Relaxed point defects in Mg2PdRh (Fm-3m)

Each is one defect in a periodic cell, named by the atoms that it adds and removes. Nearby atoms may have rearranged, and its site needn't be the most stable one. Unless it was free, the lattice is the bulk crystal's, which may come from another functional.

One Mg vacancy (Mg31Pd16Rh16), relaxed in r2SCAN:
63
Lattice="-6.2265 6.2265 -6.2265 6.2265 6.2265 -6.2265 6.2265 -6.2265 -6.2265" pbc="T T T"
Mg 4.681 4.681 -17.121
Mg 1.557 1.557 -13.99
Mg 4.658 1.555 -13.998
Mg 1.555 4.658 -13.998
Mg 4.666 4.666 -14.006
Rh 9.338 0.002 -12.451
Rh 6.228 3.111 -12.451
Rh 3.111 6.228 -12.451
Pd 6.225 6.225 -12.452
Rh 0.002 9.338 -12.451
Pd 0.036 0.036 -12.417
Rh 3.091 0.023 -12.43
Rh 0.023 3.091 -12.43
Pd 3.077 3.077 -12.417
Mg 1.557 -1.537 -10.896
Mg 4.658 -1.545 -10.898
Mg -1.537 1.557 -10.896
Mg 4.65 1.557 -10.896
Mg 7.783 1.557 -10.896
Mg 1.557 4.65 -10.896
Mg -1.545 4.658 -10.898
Mg 4.658 4.658 -10.895
Mg 1.557 7.783 -10.896
Rh 0.023 0.023 -9.362
Pd 3.077 0.036 -9.376
Pd 0.036 3.077 -9.376
Rh 3.091 3.091 -9.362
Rh 6.228 0.002 -9.342
Pd 9.339 -0.001 -9.338
Pd 6.228 3.115 -9.338
Rh 9.338 3.111 -9.342
Rh 0.002 6.228 -9.342
Pd 3.115 6.228 -9.338
Pd -0.001 9.339 -9.338
Rh 3.111 9.338 -9.342
Mg 4.681 -4.668 -7.772
Mg 4.666 -1.553 -7.787
Mg 1.555 -1.545 -7.795
Mg -1.545 1.555 -7.795
Mg 1.557 1.557 -7.803
Mg 4.658 1.558 -7.795
Mg 7.783 1.557 -7.783
Mg -4.668 4.681 -7.772
Mg -1.553 4.666 -7.787
Mg 1.558 4.658 -7.795
Mg 4.673 4.673 -7.78
Mg 1.557 7.783 -7.783
Pd 3.112 -3.112 -6.228
Rh 3.111 0.002 -6.225
Pd 6.225 0.001 -6.228
Pd -3.112 3.112 -6.228
Rh 0.002 3.111 -6.225
Pd 3.115 3.115 -6.225
Pd 0.001 6.225 -6.228
Mg 1.557 -1.557 -4.67
Mg -1.557 1.557 -4.67
Mg 1.557 1.557 -4.67
Mg 4.67 1.557 -4.67
Mg 1.557 4.67 -4.67
Rh 0.002 0.002 -3.115
Pd 3.115 -0.001 -3.114
Pd -0.001 3.115 -3.114
Rh 3.111 3.111 -3.115

One Rh vacancy (Mg32Pd16Rh15), relaxed in r2SCAN:
63
Lattice="-6.2265 6.2265 -6.2265 6.2265 6.2265 -6.2265 6.2265 -6.2265 -6.2265" pbc="T T T"
Mg 4.675 4.675 -17.119
Mg 7.778 1.561 -14.004
Mg 4.675 4.675 -14.014
Mg 7.778 4.666 -14.004
Mg 1.561 7.778 -14.004
Mg 4.666 7.778 -14.004
Pd 3.113 3.113 -12.474
Rh 3.113 0.019 -12.434
Rh 0.019 3.113 -12.434
Rh 6.207 3.113 -12.434
Rh 3.113 6.207 -12.434
Mg 7.778 -1.551 -10.892
Mg 1.558 1.558 -10.895
Mg 4.669 1.558 -10.895
Mg 7.787 1.551 -10.902
Mg 10.892 1.551 -10.902
Mg 1.558 4.669 -10.895
Mg 4.669 4.669 -10.895
Mg -1.551 7.778 -10.892
Mg 1.551 7.787 -10.902
Mg 1.551 10.892 -10.902
Rh 0.019 0.019 -9.34
Pd 3.113 -0.021 -9.34
Rh 6.207 0.019 -9.34
Pd 9.34 0 -9.34
Pd -0.021 3.113 -9.34
Pd 6.248 3.113 -9.34
Rh 0.019 6.207 -9.34
Pd 3.113 6.248 -9.34
Rh 6.207 6.207 -9.34
Pd 0 9.34 -9.34
Mg 4.675 -4.666 -7.778
Mg 4.675 -1.561 -7.778
Mg 7.778 -1.551 -7.787
Mg 1.558 1.558 -7.784
Mg 4.669 1.558 -7.784
Mg -4.666 4.675 -7.778
Mg -1.561 4.675 -7.778
Mg 1.558 4.669 -7.784
Mg 4.669 4.669 -7.784
Mg -1.551 7.778 -7.787
Pd 3.113 -3.113 -6.226
Pd 0 0 -6.226
Rh 3.113 0.019 -6.246
Pd 6.226 0 -6.226
Pd -3.113 3.113 -6.226
Rh 0.019 3.113 -6.246
Pd 3.113 3.113 -6.205
Rh 6.207 3.113 -6.246
Pd 0 6.226 -6.226
Rh 3.113 6.207 -6.246
Mg 1.561 -1.551 -4.675
Mg 4.666 -1.551 -4.675
Mg -1.551 1.561 -4.675
Mg 1.551 1.551 -4.666
Mg -1.551 4.666 -4.675
Rh 3.113 -3.113 -3.113
Pd 3.113 0 -3.113
Rh -3.113 3.113 -3.113
Pd 0 3.113 -3.113
Rh 3.113 3.113 -3.113
Mg 1.551 1.551 -1.561
Pd 0 0 0

One Pd vacancy (Mg32Pd15Rh16), relaxed in r2SCAN:
63
Lattice="-6.2265 6.2265 -6.2265 6.2265 6.2265 -6.2265 6.2265 -6.2265 -6.2265" pbc="T T T"
Mg 4.662 4.662 -14.006
Pd 3.095 3.095 -12.453
Rh 6.226 3.113 -12.453
Rh 3.113 6.226 -12.453
Mg 1.527 1.527 -10.926
Mg 4.674 1.565 -10.888
Mg 7.779 1.565 -10.888
Mg 1.565 4.674 -10.888
Mg 4.662 4.662 -10.9
Mg 1.565 7.779 -10.888
Pd 3.095 0 -9.358
Pd 9.358 0 -9.358
Pd 0 3.095 -9.358
Pd 0 9.358 -9.358
Rh 0 0 -9.305
Rh 6.226 0 -9.34
Rh 3.113 3.113 -9.34
Pd 6.226 3.131 -9.322
Rh 0 6.226 -9.34
Pd 3.131 6.226 -9.322
Mg 1.565 -1.565 -7.779
Mg 4.662 -1.553 -7.791
Mg 7.791 -1.553 -7.791
Mg -1.565 1.565 -7.779
Mg 1.565 1.565 -7.779
Mg 4.662 1.553 -7.791
Mg 7.791 1.553 -7.791
Mg -1.553 4.662 -7.791
Mg 1.553 4.662 -7.791
Mg 4.7 4.7 -7.753
Mg -1.553 7.791 -7.791
Mg 1.553 7.791 -7.791
Pd 3.131 -3.131 -6.226
Rh 6.226 -3.078 -6.226
Pd 0 0 -6.226
Rh 3.113 0 -6.226
Pd 6.226 0 -6.226
Pd -3.131 3.131 -6.226
Rh 0 3.113 -6.226
Pd 3.131 3.131 -6.226
Rh 6.226 3.078 -6.226
Rh -3.078 6.226 -6.226
Pd 0 6.226 -6.226
Rh 3.078 6.226 -6.226
Mg 4.7 -4.7 -4.7
Mg 1.565 -1.565 -4.674
Mg 4.662 -1.553 -4.662
Mg -1.565 1.565 -4.674
Mg 1.565 1.565 -4.674
Mg 4.662 1.553 -4.662
Mg -4.7 4.7 -4.7
Mg -1.553 4.662 -4.662
Mg 1.553 4.662 -4.662
Mg 4.7 4.7 -4.7
Rh 3.113 -3.113 -3.113
Rh 0 0 -3.148
Pd 3.095 0 -3.095
Rh -3.113 3.113 -3.113
Pd 0 3.095 -3.095
Rh 3.113 3.113 -3.113
Mg 1.527 -1.527 -1.527
Mg -1.527 1.527 -1.527
Mg 1.527 1.527 -1.527
